Relaxed crystal structures

Zr36C18O12N (C2/m), no spin, relaxed in r2SCAN:
{"group": "C2/m", "cell": {"a": 17.144, "b": 9.875, "c": 11.394, "beta": 109.53}, "sites": [["Zr", "4i", 0.2502, 0, 0.1343], ["Zr", "4i", 0.5835, 0, 0.1348], ["Zr", "4i", 0.9202, 0, 0.1334], ["Zr", "4i", 0.2492, 0, 0.6337], ["Zr", "4i", 0.5826, 0, 0.6333], ["Zr", "4i", 0.9153, 0, 0.6304], ["Zr", "8j", 0.0814, 0.33, 0.3695], ["Zr", "8j", 0.4138, 0.3292, 0.3692], ["Zr", "8j", 0.7476, 0.3284, 0.3691], ["Zr", "8j", 0.0811, 0.3303, 0.8692], ["Zr", "8j", 0.416, 0.3354, 0.8693], ["Zr", "8j", 0.7475, 0.3296, 0.8691], ["C", "4i", 0.1667, 0, 0.2508], ["C", "4i", 0.5001, 0, 0.2499], ["C", "4i", 0.8333, 0, 0.2488], ["C", "8j", 0.0003, 0.1669, 0.2509], ["C", "8j", 0.3333, 0.1667, 0.25], ["C", "8j", 0.6665, 0.1668, 0.249], ["O", "4g", 0, 0.3328, 0], ["O", "4h", 0, 0.3342, 0.5], ["O", "8j", 0.3347, 0.3361, 0.0001], ["O", "8j", 0.3331, 0.3344, 0.4997], ["N", "2a", 0, 0, 0]]}

Zr6C3O2 (C2/m), relaxed in PBEsol:
{"group": "C2/m", "cell": {"a": 5.671, "b": 9.791, "c": 5.646, "beta": 109.54}, "sites": [["Zr", "4i", 0.2465, 0, 0.7664], ["Zr", "8j", 0.2428, 0.1714, 0.2409], ["C", "2a", 0, 0, 0], ["C", "4g", 0, 0.3331, 0], ["O", "4h", 0, 0.1656, 0.5]]}
